Relaxed point defects in AlIn8Ga3As12 (I-4)

Each is one defect in a periodic cell, named by the atoms that it adds and removes. Nearby atoms may have rearranged, and its site needn't be the most stable one. Unless it was free, the lattice is the bulk crystal's, which may come from another functional.

One interstitial As atom (Al4As49Ga12In32, charge -2, atomic moments summing to 0.5 μB), loosely relaxed in r2SCAN:
97
Lattice="0 11.9285 0 11.9285 5.9643 0 2.9821 -2.9821 -17.8428" pbc="T T T"
In 6.102 0.001 -17.814
Al 8.956 2.944 -17.822
Al 8.985 8.745 -17.802
Al 14.886 8.897 -17.809
In 12.032 11.788 -17.575
As 9.509 10.994 -17.139
As 4.408 -1.458 -16.397
As 4.222 4.525 -16.377
As 10.279 4.47 -16.386
As 7.561 7.339 -16.364
As 13.588 7.337 -16.415
As 13.652 13.545 -16.385
As 7.606 1.548 -16.288
In 11.22 8.403 -15.692
In 5.87 3.011 -14.988
In 6.057 8.993 -14.961
As 11.678 10.793 -15.02
Ga 3.001 -0.047 -14.938
In 11.93 3.003 -14.93
Ga 8.859 5.843 -14.873
Ga 3.046 6.135 -14.882
Ga 9.148 11.885 -14.873
As 4.391 1.387 -13.498
As 13.488 4.567 -13.471
As 10.291 7.24 -13.48
As 4.507 7.479 -13.455
As 7.593 10.557 -13.487
As 7.395 4.519 -13.445
As 13.598 10.734 -13.407
As 10.375 13.453 -13.384
In 2.962 2.978 -11.976
In 8.984 8.936 -11.97
In 6 0.022 -11.926
In 8.919 3.069 -11.888
In 5.955 6.004 -11.859
In 11.925 5.966 -11.899
In 3.004 8.987 -11.925
In 11.981 12.047 -11.835
As 4.521 4.389 -10.356
As 13.342 7.557 -10.357
As 10.535 10.376 -10.377
As 7.388 1.591 -10.338
As 10.498 4.441 -10.298
As 7.404 7.576 -10.331
As 4.568 10.395 -10.34
As 13.385 13.594 -10.275
In 2.981 0.024 -8.908
Ga 5.954 2.992 -8.91
In 2.985 5.973 -8.9
In 8.932 6.003 -8.869
Ga 5.967 8.964 -8.891
Ga 11.929 8.971 -8.909
In 8.956 11.926 -8.926
Ga 11.916 14.958 -8.862
As 4.558 1.575 -7.453
As 7.365 4.4 -7.458
As 4.571 7.514 -7.45
As 10.521 7.559 -7.453
As 7.374 10.394 -7.452
As 10.519 13.485 -7.458
As 1.415 4.416 -7.449
As 1.404 10.407 -7.437
In 3 2.998 -5.893
In 11.897 5.982 -5.863
In 2.969 8.931 -5.927
In 8.952 8.974 -5.904
In 5.957 11.939 -5.853
In 11.932 11.939 -5.863
In 8.929 14.886 -5.908
In 5.959 5.937 -5.849
As 1.548 1.453 -4.354
As 7.56 7.382 -4.36
As 4.361 10.484 -4.354
As 4.415 4.501 -4.268
As 10.334 4.515 -4.341
As 1.577 7.397 -4.312
As 10.356 10.514 -4.314
As 7.531 13.361 -4.294
Ga 8.92 5.941 -2.892
Ga 2.983 5.953 -2.873
In 5.944 8.905 -2.928
In 11.956 8.982 -2.857
Ga 2.925 11.922 -2.947
Ga 8.926 11.911 -2.871
In 11.887 14.891 -2.853
In 5.995 2.95 -2.729
As 10.49 7.256 -1.505
As 7.486 10.472 -1.486
As 1.498 10.558 -1.461
As 4.431 13.128 -1.461
As 1.544 4.612 -1.387
As 7.569 4.599 -1.357
As 4.476 7.286 -1.436
As 10.411 13.229 -1.395
Al 0.084 0.047 -0.004
In 9.003 8.83 -0.044
In 2.941 8.888 0

One interstitial Ga atom (Al4As48Ga13In32, charge +3), relaxed in r2SCAN:
97
Lattice="0 11.9285 0 11.9285 5.9643 0 2.9821 -2.9821 -17.8428" pbc="T T T"
As 4.336 -1.493 -16.414
As 7.606 1.484 -16.419
As 4.342 4.465 -16.425
As 10.298 4.477 -16.418
As 7.617 7.441 -16.411
As 13.573 7.432 -16.42
As 10.296 10.437 -16.422
As 13.577 13.402 -16.417
Ga 2.993 -0.006 -14.979
In 5.972 2.975 -14.971
In 11.941 2.977 -14.998
Ga 3.003 5.954 -14.998
Ga 8.959 5.959 -14.971
In 5.978 8.938 -14.986
In 11.937 8.938 -15
Ga 8.951 11.923 -14.997
As 13.527 10.492 -13.557
As 10.351 13.35 -13.554
As 4.414 1.387 -13.532
As 7.528 4.566 -13.532
As 13.47 4.564 -13.535
As 4.446 7.323 -13.534
As 10.411 7.356 -13.528
As 7.505 10.559 -13.533
In 8.88 8.897 -12.087
In 3.081 8.996 -12.093
In 11.944 11.927 -12.099
In 3.006 2.967 -11.996
In 8.938 2.982 -11.999
In 5.927 -0.019 -11.935
In 6.021 5.972 -11.931
In 11.94 5.954 -11.931
As 7.356 1.588 -10.425
As 4.598 4.354 -10.422
As 10.491 4.388 -10.408
As 13.385 7.519 -10.406
As 7.429 7.556 -10.362
As 4.526 10.326 -10.362
As 13.362 13.483 -10.352
As 10.526 10.371 -10.333
In 2.975 -0.011 -8.932
Ga 5.976 2.966 -8.929
In 3.182 5.944 -8.929
In 8.968 5.952 -8.934
Ga 11.938 8.804 -8.925
Ga 5.972 8.935 -8.939
In 8.761 11.916 -8.926
Ga 11.953 11.931 -8.95
Ga 11.933 15.029 -8.929
As 4.557 1.553 -7.506
As 1.395 4.413 -7.502
As 7.393 4.385 -7.508
As 10.514 7.489 -7.457
As 1.435 10.373 -7.455
As 10.54 13.444 -7.51
As 4.617 7.53 -7.444
As 7.326 10.335 -7.44
In 6.02 5.943 -5.872
In 11.941 5.951 -5.876
In 3.007 8.937 -5.923
In 8.944 8.927 -5.927
In 5.933 11.928 -5.871
In 3.088 2.925 -5.844
In 8.872 3.03 -5.839
In 11.931 11.915 -5.716
As 1.57 1.432 -4.342
As 10.378 4.52 -4.331
As 4.41 4.558 -4.328
As 1.622 7.416 -4.314
As 7.565 7.386 -4.335
As 4.379 10.491 -4.335
As 10.314 10.457 -4.31
As 7.54 13.324 -4.333
In 5.976 2.978 -2.877
Ga 2.99 5.959 -2.869
Ga 8.957 5.957 -2.895
In 5.972 8.938 -2.899
In 11.935 8.937 -2.868
Ga 2.988 11.927 -2.899
Ga 8.943 11.916 -2.868
In 11.938 14.899 -2.86
As 7.477 4.618 -1.451
As 4.479 7.308 -1.451
As 4.472 13.265 -1.456
As 1.509 4.608 -1.448
As 10.441 7.29 -1.448
As 1.512 10.584 -1.449
As 7.461 10.568 -1.447
As 10.435 13.257 -1.444
In 2.993 2.972 -0.009
Al 0.009 5.949 -0.009
Al 5.97 5.961 -0.013
In 2.997 8.944 -0.011
In 8.953 8.933 -0.018
Al 0.013 11.918 -0.009
Al 5.969 11.919 -0.014
In 8.953 14.903 -0.014

One interstitial Al atom (Al5As48Ga12In32, charge +3), relaxed in r2SCAN:
97
Lattice="0 11.9285 0 11.9285 5.9643 0 2.9821 -2.9821 -17.8428" pbc="T T T"
Al 2.988 8.944 -17.84
As 4.327 -1.485 -16.399
As 7.599 1.49 -16.412
As 4.337 4.472 -16.416
As 10.291 4.487 -16.409
As 7.607 7.449 -16.397
As 13.568 7.432 -16.412
As 10.289 10.442 -16.415
As 13.569 13.41 -16.408
Ga 2.986 -0.001 -14.96
In 5.968 2.982 -14.963
In 11.934 2.987 -14.99
Ga 2.995 5.961 -14.992
Ga 8.954 5.968 -14.96
In 5.967 8.944 -14.969
In 11.931 8.939 -14.997
Ga 8.942 11.928 -14.992
As 13.517 10.497 -13.553
As 4.409 1.397 -13.522
As 7.523 4.572 -13.523
As 13.46 4.567 -13.517
As 4.43 7.329 -13.52
As 10.405 7.366 -13.516
As 7.5 10.564 -13.522
As 10.343 13.359 -13.55
In 8.873 8.904 -12.069
In 3.058 8.991 -12.067
In 11.929 11.926 -12.101
In 2.997 2.976 -11.988
In 8.931 2.988 -11.988
In 5.917 -0.016 -11.928
In 6.013 5.98 -11.926
In 11.928 5.962 -11.92
As 7.343 1.597 -10.415
As 4.587 4.367 -10.414
As 10.484 4.394 -10.394
As 13.374 7.531 -10.395
As 7.416 7.563 -10.353
As 4.514 10.334 -10.352
As 10.524 10.395 -10.326
As 13.336 13.462 -10.334
In 2.969 0 -8.92
Ga 5.967 2.984 -8.921
In 3.179 5.959 -8.92
In 8.963 5.966 -8.924
Ga 11.933 8.825 -8.918
Ga 5.966 8.95 -8.929
In 8.75 11.934 -8.918
Al 11.928 11.93 -8.933
Ga 11.927 15.029 -8.921
As 4.547 1.57 -7.497
As 1.386 4.442 -7.502
As 7.388 4.397 -7.497
As 1.424 10.379 -7.451
As 10.544 13.445 -7.501
As 4.61 7.543 -7.435
As 10.508 7.509 -7.449
As 7.321 10.352 -7.432
In 6.01 5.952 -5.863
In 11.931 5.961 -5.87
In 2.998 8.948 -5.914
In 8.936 8.944 -5.915
In 5.92 11.943 -5.862
In 3.068 2.939 -5.838
In 8.867 3.029 -5.838
In 11.931 11.926 -5.699
As 1.562 1.44 -4.334
As 10.37 4.525 -4.329
As 4.401 4.565 -4.321
As 1.619 7.425 -4.298
As 7.56 7.395 -4.327
As 4.373 10.499 -4.326
As 10.312 10.468 -4.297
As 7.532 13.332 -4.323
In 5.967 2.984 -2.869
Ga 2.99 5.966 -2.855
Ga 8.952 5.961 -2.889
In 5.966 8.947 -2.889
In 11.93 8.943 -2.856
Ga 2.98 11.935 -2.891
Ga 8.938 11.927 -2.856
In 11.931 14.911 -2.85
As 1.502 4.617 -1.437
As 7.469 4.625 -1.444
As 4.475 7.318 -1.438
As 10.435 7.295 -1.44
As 1.505 10.594 -1.439
As 7.455 10.578 -1.437
As 4.462 13.273 -1.447
As 10.43 13.268 -1.433
In 2.983 2.978 0.001
Al 0.001 5.956 0.002
Al 5.967 5.968 -0.003
In 8.946 8.938 -0.013
In 2.989 8.953 -0.001
Al 5.957 11.927 -0.005
In 8.945 14.912 -0.004

One interstitial In atom (Al4As48Ga12In33, charge +3), relaxed in r2SCAN:
97
Lattice="0 11.9285 0 11.9285 5.9643 0 2.9821 -2.9821 -17.8428" pbc="T T T"
In 5.962 -0.001 -17.839
As 4.32 -1.484 -16.409
As 7.597 1.49 -16.412
As 4.339 4.47 -16.416
As 10.293 4.478 -16.416
As 7.614 7.445 -16.409
As 13.568 7.444 -16.418
As 10.29 10.443 -16.416
As 13.571 13.408 -16.408
Ga 2.982 0.007 -14.975
In 5.968 2.981 -14.963
In 11.935 2.983 -14.993
Ga 2.998 5.96 -14.995
Ga 8.956 5.958 -14.975
In 5.968 8.944 -14.998
In 11.93 8.943 -14.997
Ga 8.942 11.928 -14.997
As 13.521 10.497 -13.557
As 10.34 13.359 -13.556
As 4.409 1.393 -13.528
As 7.524 4.573 -13.529
As 13.459 4.582 -13.537
As 4.448 7.328 -13.54
As 10.404 7.351 -13.535
As 7.486 10.566 -13.542
In 8.825 8.86 -12.122
In 3.108 9.037 -12.124
In 11.929 11.926 -12.11
In 2.995 2.969 -11.995
In 8.934 2.993 -11.995
In 5.93 -0.003 -11.929
In 6.002 5.965 -11.927
In 11.929 5.963 -11.923
As 7.349 1.608 -10.416
As 4.58 4.356 -10.416
As 10.477 4.406 -10.4
As 7.402 7.549 -10.359
As 13.38 7.521 -10.4
As 4.531 10.346 -10.359
As 10.456 10.305 -10.395
As 13.403 13.554 -10.404
In 2.976 -0.002 -8.923
Ga 5.965 2.984 -8.918
In 3.187 5.965 -8.924
In 8.957 5.968 -8.922
Ga 11.934 8.8 -8.916
Ga 5.967 8.949 -8.933
In 8.741 11.932 -8.916
In 11.929 11.932 -8.937
Ga 11.926 15.059 -8.92
As 4.565 1.553 -7.493
As 7.368 4.413 -7.494
As 1.451 4.359 -7.436
As 10.504 7.498 -7.442
As 4.605 7.555 -7.433
As 7.327 10.338 -7.429
As 1.43 10.392 -7.443
As 10.48 13.532 -7.432
In 5.997 5.966 -5.862
In 11.93 5.961 -5.861
In 8.94 8.936 -5.906
In 2.995 8.955 -5.906
In 5.932 11.925 -5.858
In 3.116 2.89 -5.79
In 8.816 3.077 -5.788
In 11.931 11.926 -5.695
As 1.564 1.424 -4.311
As 10.366 4.54 -4.307
As 4.414 4.565 -4.304
As 1.62 7.426 -4.294
As 7.556 7.395 -4.32
As 4.373 10.5 -4.316
As 10.311 10.468 -4.293
As 7.518 13.331 -4.305
Ga 2.989 5.966 -2.854
Ga 8.95 5.972 -2.873
In 5.966 8.947 -2.884
In 11.932 8.947 -2.853
Ga 2.977 11.922 -2.87
Ga 8.941 11.928 -2.853
In 11.929 14.909 -2.85
In 5.965 2.984 -2.843
As 1.503 4.62 -1.436
As 7.474 4.625 -1.434
As 4.476 7.315 -1.438
As 10.434 7.305 -1.433
As 1.5 10.584 -1.428
As 7.458 10.577 -1.436
As 4.456 13.27 -1.434
As 10.43 13.27 -1.433
Al 0.004 5.961 -0.002
Al 5.964 5.964 -0.004
In 2.991 8.945 0
In 8.945 8.943 -0.005
Al 0.001 11.927 0.001
Al 5.963 11.926 -0.007
In 8.948 14.911 -0.001

One interstitial In atom (Al4As48Ga12In33, charge +1), relaxed in r2SCAN:
97
Lattice="0 11.9285 0 11.9285 5.9643 0 2.9821 -2.9821 -17.8428" pbc="T T T"
In 5.952 5.971 -17.84
As 7.591 1.486 -16.452
As 4.329 -1.513 -16.424
As 4.31 4.483 -16.403
As 10.268 4.514 -16.434
As 13.563 7.444 -16.399
As 7.592 7.455 -16.403
As 10.282 10.444 -16.408
As 13.553 13.411 -16.406
Ga 2.965 -0.051 -15
In 5.999 3.008 -15.005
In 11.937 3.043 -15.02
Ga 2.964 5.963 -14.956
Ga 8.933 5.977 -14.956
In 11.92 8.944 -14.961
Ga 8.895 11.912 -15.006
In 5.956 8.937 -14.948
As 4.536 1.273 -13.636
As 10.234 13.474 -13.648
As 7.473 4.611 -13.513
As 13.479 4.561 -13.508
As 4.387 7.367 -13.509
As 10.381 7.351 -13.514
As 7.533 10.506 -13.516
As 13.458 10.537 -13.501
In 3.141 2.8 -12.12
In 11.726 12.139 -12.068
In 8.878 3.047 -11.956
In 2.976 8.944 -11.959
In 8.954 8.924 -11.977
In 11.91 5.941 -11.925
In 5.929 5.991 -11.904
In 6.007 11.88 -11.897
As 7.382 1.58 -10.372
As 10.484 4.388 -10.365
As 7.387 7.547 -10.363
As 13.363 7.495 -10.371
As 4.543 10.341 -10.361
As 10.463 10.386 -10.373
In 13.456 10.495 -10.436
As 4.549 4.373 -10.342
As 13.35 13.52 -10.333
In 2.996 -0.025 -8.898
Ga 5.973 2.963 -8.904
In 8.902 5.935 -8.922
Ga 6.024 9.001 -8.925
In 8.939 11.97 -8.899
Ga 11.915 14.936 -8.904
Ga 11.808 8.837 -8.815
In 3.172 6.13 -8.669
As 4.557 1.551 -7.469
As 7.351 4.399 -7.456
As 1.399 10.376 -7.456
As 7.387 10.408 -7.458
As 10.523 13.511 -7.462
As 1.398 4.406 -7.431
As 10.435 7.439 -7.389
As 4.714 7.682 -7.311
In 2.991 2.965 -5.908
In 8.944 2.992 -5.915
In 2.96 9.007 -5.861
In 8.91 8.962 -5.892
In 5.957 11.94 -5.865
In 11.904 11.947 -5.858
In 6.015 5.95 -5.805
In 11.935 5.936 -5.829
As 1.572 1.439 -4.321
As 4.372 4.537 -4.327
As 10.339 4.523 -4.308
As 1.578 7.398 -4.333
As 7.559 7.407 -4.28
As 4.382 10.536 -4.299
As 10.33 10.506 -4.328
As 7.541 13.372 -4.336
In 5.959 2.985 -2.888
Ga 2.973 5.971 -2.89
Ga 8.965 5.97 -2.865
In 5.948 8.957 -2.871
In 11.91 8.952 -2.89
Ga 2.973 11.95 -2.87
Ga 8.933 11.945 -2.894
In 11.92 14.897 -2.877
As 1.478 4.629 -1.453
As 7.462 4.625 -1.448
As 4.448 7.315 -1.441
As 10.434 7.316 -1.422
As 1.492 10.579 -1.448
As 7.449 10.607 -1.448
As 4.458 13.289 -1.434
As 10.418 13.269 -1.433
In 2.951 2.989 -0.02
Al 5.964 5.972 -0.024
In 8.934 8.973 -0.018
Al 5.949 11.936 -0.002
Al 11.918 11.926 0.001
In 8.931 14.913 -0.005
Al 11.926 17.874 -0.009

One interstitial In atom (Al4As48Ga12In33, charge +2, atomic moments summing to 0.6 μB), relaxed in r2SCAN:
97
Lattice="0 11.9285 0 11.9285 5.9643 0 2.9821 -2.9821 -17.8428" pbc="T T T"
In 5.959 0 -17.84
In 5.974 5.958 -17.84
In 11.933 11.929 -17.841
As 4.318 -1.483 -16.413
As 7.596 1.49 -16.412
As 4.339 4.467 -16.414
As 10.293 4.476 -16.422
As 7.614 7.444 -16.41
As 13.568 7.453 -16.422
As 10.291 10.443 -16.414
As 13.57 13.41 -16.404
Ga 2.981 0.013 -14.981
In 5.969 2.981 -14.956
In 11.934 2.988 -14.985
Ga 3.001 5.962 -14.989
Ga 8.956 5.952 -14.979
In 5.966 8.945 -14.998
In 11.928 8.942 -14.989
Ga 8.939 11.927 -14.991
As 13.514 10.503 -13.554
As 10.345 13.356 -13.553
As 4.408 1.395 -13.526
As 7.525 4.572 -13.526
As 13.468 4.59 -13.544
As 4.448 7.338 -13.543
As 10.396 7.343 -13.543
As 7.486 10.554 -13.546
In 8.843 8.864 -12.102
In 3.09 9.031 -12.103
In 11.928 11.928 -12.083
In 2.987 2.97 -11.99
In 8.94 2.993 -11.987
In 5.945 0.003 -11.931
In 5.987 5.96 -11.928
In 11.928 5.963 -11.929
As 7.357 1.609 -10.406
As 4.571 4.354 -10.408
As 10.484 4.408 -10.394
As 7.387 7.537 -10.368
As 13.375 7.518 -10.395
As 10.433 10.286 -10.432
As 4.546 10.356 -10.369
As 13.425 13.571 -10.437
In 2.989 -0.002 -8.924
Ga 5.965 2.984 -8.915
In 3.156 5.961 -8.921
In 8.946 5.968 -8.922
Ga 11.934 8.827 -8.919
Ga 5.967 8.948 -8.936
In 8.774 11.934 -8.917
In 11.931 11.929 -8.928
Ga 11.927 15.029 -8.921
As 4.581 1.539 -7.484
As 7.351 4.426 -7.487
As 1.425 10.394 -7.451
As 1.481 4.333 -7.4
As 10.51 7.498 -7.448
As 4.591 7.557 -7.44
As 7.34 10.337 -7.437
As 10.452 13.559 -7.399
In 5.978 5.973 -5.861
In 11.932 5.962 -5.858
In 8.947 8.935 -5.91
In 2.987 8.958 -5.91
In 5.95 11.917 -5.857
In 3.102 2.886 -5.806
In 8.83 3.078 -5.807
In 11.931 11.928 -5.722
As 1.575 1.412 -4.302
As 4.413 4.55 -4.302
As 10.358 4.551 -4.302
As 1.615 7.423 -4.295
As 7.555 7.394 -4.323
As 4.374 10.5 -4.316
As 10.317 10.471 -4.296
As 7.519 13.343 -4.305
Ga 2.993 5.964 -2.862
Ga 8.95 5.978 -2.869
In 5.968 8.947 -2.888
In 11.935 8.944 -2.862
Ga 2.975 11.913 -2.861
Ga 8.938 11.93 -2.863
In 11.927 14.914 -2.859
In 5.965 2.98 -2.842
As 1.503 4.622 -1.44
As 7.476 4.621 -1.433
As 4.478 7.313 -1.44
As 10.432 7.313 -1.431
As 1.498 10.576 -1.42
As 7.458 10.581 -1.439
As 4.455 13.268 -1.429
As 10.429 13.273 -1.439
Al 0.004 5.966 -0.009
Al 5.966 5.96 -0.007
Al 11.925 5.963 0.001
In 8.945 8.949 -0.005
Al 5.963 11.926 -0.005

Ga in place of one As atom (Al4As47Ga13In32, charge -1, atomic moments summing to 0.6 μB), relaxed in r2SCAN:
96
Lattice="0 11.9285 0 11.9285 5.9643 0 2.9821 -2.9821 -17.8428" pbc="T T T"
In 5.965 -0.006 -17.837
As 4.323 -1.487 -16.397
As 7.602 1.48 -16.396
As 4.325 4.466 -16.433
As 10.278 4.478 -16.408
As 7.608 7.442 -16.4
As 13.544 7.461 -16.419
As 10.292 10.434 -16.403
As 13.562 13.411 -16.404
Ga 2.953 0.012 -14.97
In 5.967 2.994 -14.956
In 11.917 2.982 -14.954
Ga 2.982 5.939 -14.978
Ga 8.949 5.962 -14.937
In 5.967 8.932 -14.945
In 11.918 8.941 -14.932
Ga 8.949 11.919 -14.942
As 4.375 1.434 -13.544
As 7.514 4.563 -13.497
As 13.461 4.574 -13.535
As 4.412 7.319 -13.548
As 10.368 7.363 -13.486
As 7.503 10.533 -13.507
As 13.471 10.542 -13.511
As 10.374 13.325 -13.501
In 2.955 2.99 -11.953
In 3.1 9.027 -12.035
In 5.843 -0.032 -11.948
In 8.925 2.958 -11.95
In 5.967 5.978 -11.9
In 11.942 5.966 -11.899
In 8.922 8.948 -11.945
In 11.948 11.956 -11.895
As 7.334 1.542 -10.377
As 4.536 4.39 -10.368
As 10.525 4.35 -10.371
As 10.489 10.379 -10.369
As 13.42 13.554 -10.403
As 7.417 7.51 -10.335
As 13.33 7.57 -10.346
Ga 4.541 10.297 -10.279
In 3.056 0.029 -8.981
Ga 5.961 2.986 -8.913
In 8.983 5.939 -8.93
In 2.991 5.985 -8.921
Ga 5.943 8.927 -8.912
Ga 11.905 8.969 -8.924
In 8.912 11.923 -8.911
Ga 11.976 14.904 -8.921
As 1.402 4.42 -7.484
As 7.386 4.402 -7.478
As 10.532 7.521 -7.473
As 1.424 10.404 -7.491
As 10.532 13.483 -7.493
As 4.553 1.601 -7.443
As 4.59 7.479 -7.432
As 7.383 10.335 -7.449
In 2.986 8.95 -5.965
In 2.978 3.01 -5.923
In 5.973 5.925 -5.855
In 11.937 5.953 -5.89
In 8.968 8.943 -5.917
In 5.97 11.93 -5.907
In 11.927 11.932 -5.887
In 8.961 14.904 -5.941
As 1.586 7.406 -4.35
As 4.382 10.499 -4.354
As 1.586 1.43 -4.346
As 4.38 4.524 -4.303
As 10.344 4.536 -4.339
As 7.558 7.385 -4.335
As 10.364 10.495 -4.326
As 7.555 13.354 -4.348
In 5.971 2.962 -2.889
Ga 2.977 5.976 -2.896
Ga 8.944 5.959 -2.889
In 5.962 8.945 -2.916
In 11.94 8.935 -2.893
Ga 2.987 11.927 -2.907
Ga 8.949 11.927 -2.903
In 11.93 14.912 -2.906
As 1.498 10.589 -1.451
As 7.46 10.581 -1.457
As 10.431 13.275 -1.454
As 1.504 4.614 -1.447
As 7.458 4.614 -1.439
As 4.465 7.316 -1.449
As 10.431 7.305 -1.441
As 4.467 13.261 -1.438
Al 5.954 5.962 -0.004
In 8.934 8.943 -0.008
In 2.982 8.954 -0.006
Al 0.001 11.927 0.001
Al 5.967 11.916 -0.002
Al 11.923 11.918 -0.019
In 8.947 14.905 -0.001

In in place of one As atom (Al4As47Ga12In33, charge -2), relaxed in r2SCAN:
96
Lattice="0 11.9285 0 11.9285 5.9643 0 2.9821 -2.9821 -17.8428" pbc="T T T"
In 5.973 -0.007 -17.828
Al 2.985 8.947 -17.836
As 4.327 4.472 -16.459
As 4.327 -1.485 -16.394
As 7.608 1.49 -16.402
As 10.261 4.487 -16.426
As 7.599 7.462 -16.392
As 13.56 7.453 -16.41
As 10.326 10.434 -16.432
As 13.568 13.415 -16.403
In 5.96 3.007 -14.97
In 11.904 2.994 -14.975
Ga 2.994 5.932 -14.983
Ga 8.98 11.913 -14.983
Ga 2.98 0.014 -14.946
Ga 8.943 5.971 -14.945
In 11.929 8.939 -14.934
In 5.962 8.951 -14.911
As 13.445 4.566 -13.559
As 4.422 1.442 -13.546
As 7.516 4.574 -13.508
As 4.384 7.325 -13.544
As 10.366 7.366 -13.494
As 13.473 10.539 -13.51
As 7.542 10.57 -13.542
As 10.378 13.327 -13.521
In 2.979 2.981 -11.966
In 8.984 3.015 -11.961
In 8.89 8.94 -11.963
In 2.968 8.951 -12
In 5.96 0.022 -11.926
In 5.956 5.981 -11.909
In 11.97 5.99 -11.914
In 11.887 11.902 -11.898
As 7.408 1.642 -10.398
As 4.536 4.391 -10.368
As 10.584 4.372 -10.377
As 13.308 7.617 -10.351
As 10.423 10.361 -10.362
As 13.331 13.465 -10.397
As 7.439 7.467 -10.334
In 4.574 10.301 -10.338
In 2.958 0.025 -8.961
Ga 5.969 2.991 -8.918
In 9.01 5.914 -8.934
In 2.982 5.978 -8.927
Ga 6.01 8.871 -8.86
Ga 11.873 8.987 -8.926
In 8.883 11.951 -8.922
Ga 11.966 14.878 -8.914
As 4.539 1.598 -7.463
As 1.394 4.413 -7.478
As 7.386 4.406 -7.469
As 10.53 7.515 -7.462
As 1.377 10.385 -7.453
As 10.515 13.477 -7.481
As 4.591 7.448 -7.415
As 7.408 10.338 -7.423
In 2.993 8.948 -5.974
In 2.987 3.007 -5.927
In 11.91 5.941 -5.863
In 8.986 8.95 -5.901
In 5.954 11.932 -5.921
In 11.926 11.933 -5.887
In 8.949 14.899 -5.935
In 5.967 5.911 -5.833
As 1.591 7.405 -4.355
As 4.379 10.501 -4.354
As 1.584 1.428 -4.35
As 4.375 4.513 -4.284
As 10.317 4.53 -4.316
As 7.561 7.386 -4.331
As 10.378 10.495 -4.309
As 7.542 13.345 -4.347
In 5.971 2.955 -2.879
Ga 2.973 5.978 -2.892
Ga 8.933 5.96 -2.871
In 5.967 8.949 -2.921
In 11.951 8.931 -2.883
Ga 2.984 11.93 -2.909
Ga 8.949 11.928 -2.903
In 11.937 14.912 -2.914
As 4.46 7.326 -1.457
As 1.495 10.594 -1.456
As 7.462 10.58 -1.456
As 10.442 13.271 -1.465
As 1.511 4.61 -1.439
As 7.45 4.613 -1.431
As 10.432 7.306 -1.434
As 4.466 13.256 -1.433
Al 5.941 5.969 -0.013
In 8.941 8.947 -0.001
In 2.987 8.969 -0.009
Al 5.972 11.918 0.001
Al 11.924 11.913 -0.022
In 8.972 14.912 -0.015

In in place of one As atom (Al4As47Ga12In33, charge -1, atomic moments summing to 0.6 μB), loosely relaxed in r2SCAN:
96
Lattice="0 11.9285 0 11.9285 5.9643 0 2.9821 -2.9821 -17.8428" pbc="T T T"
In 5.974 -0.006 -17.834
Al 2.982 8.944 -17.839
As 4.324 4.469 -16.456
As 4.324 -1.485 -16.4
As 7.606 1.481 -16.392
As 10.262 4.482 -16.422
As 7.612 7.44 -16.406
As 13.536 7.47 -16.432
As 10.308 10.431 -16.417
As 13.563 13.412 -16.402
Ga 2.947 0.023 -14.995
In 5.965 3.01 -14.976
In 11.894 2.981 -14.978
Ga 2.981 5.924 -14.992
In 5.972 8.93 -14.959
Ga 8.972 11.914 -14.961
Ga 8.945 5.961 -14.938
In 11.919 8.942 -14.929
As 4.359 1.462 -13.576
As 13.422 4.598 -13.58
As 4.427 7.296 -13.572
As 7.513 4.561 -13.498
As 10.364 7.363 -13.49
As 7.535 10.52 -13.542
As 13.469 10.546 -13.51
As 10.377 13.325 -13.505
In 5.903 0.016 -12.053
In 3.028 8.99 -12.147
In 2.952 2.995 -11.95
In 8.926 2.956 -11.95
In 5.973 5.973 -11.893
In 11.932 5.969 -11.897
In 8.928 8.948 -11.94
In 11.95 11.963 -11.889
As 7.33 1.548 -10.383
As 10.538 4.337 -10.376
As 4.536 4.389 -10.366
As 13.288 7.608 -10.352
As 10.472 10.4 -10.369
As 13.429 13.554 -10.402
As 7.457 7.476 -10.329
In 4.541 10.304 -10.267
In 2.95 0.095 -8.916
Ga 5.955 2.984 -8.91
In 9.01 5.912 -8.917
In 3.004 5.988 -8.917
Ga 11.877 8.995 -8.918
In 8.9 11.932 -8.908
Ga 11.979 14.899 -8.919
Ga 6.037 8.854 -8.842
As 1.4 4.427 -7.484
As 7.388 4.393 -7.473
As 10.533 7.521 -7.463
As 1.389 10.398 -7.453
As 10.532 13.481 -7.493
As 4.543 1.618 -7.426
As 4.605 7.451 -7.401
As 7.415 10.335 -7.412
In 2.997 8.953 -5.965
In 2.974 3.027 -5.907
In 11.915 5.952 -5.86
In 8.99 8.94 -5.886
In 5.958 11.928 -5.905
In 11.93 11.936 -5.885
In 8.962 14.897 -5.938
In 5.981 5.899 -5.827
As 1.593 7.407 -4.353
As 1.584 1.432 -4.342
As 4.38 4.517 -4.277
As 10.326 4.532 -4.322
As 7.565 7.378 -4.324
As 4.381 10.5 -4.347
As 10.383 10.497 -4.31
As 7.553 13.347 -4.349
In 5.975 2.95 -2.879
Ga 2.976 5.979 -2.89
Ga 8.937 5.953 -2.868
In 5.964 8.94 -2.918
In 11.948 8.93 -2.878
Ga 2.985 11.931 -2.905
Ga 8.952 11.927 -2.905
In 11.936 14.912 -2.913
As 4.462 7.319 -1.45
As 1.494 10.594 -1.455
As 7.46 10.581 -1.464
As 10.436 13.277 -1.464
As 1.51 4.612 -1.44
As 7.452 4.608 -1.428
As 10.429 7.303 -1.432
As 4.468 13.255 -1.432
Al 5.943 5.96 -0.007
In 8.929 8.945 -0.012
In 2.983 8.963 -0.017
Al 5.973 11.913 -0.004
Al 11.921 11.917 -0.031
In 8.961 14.904 -0.007
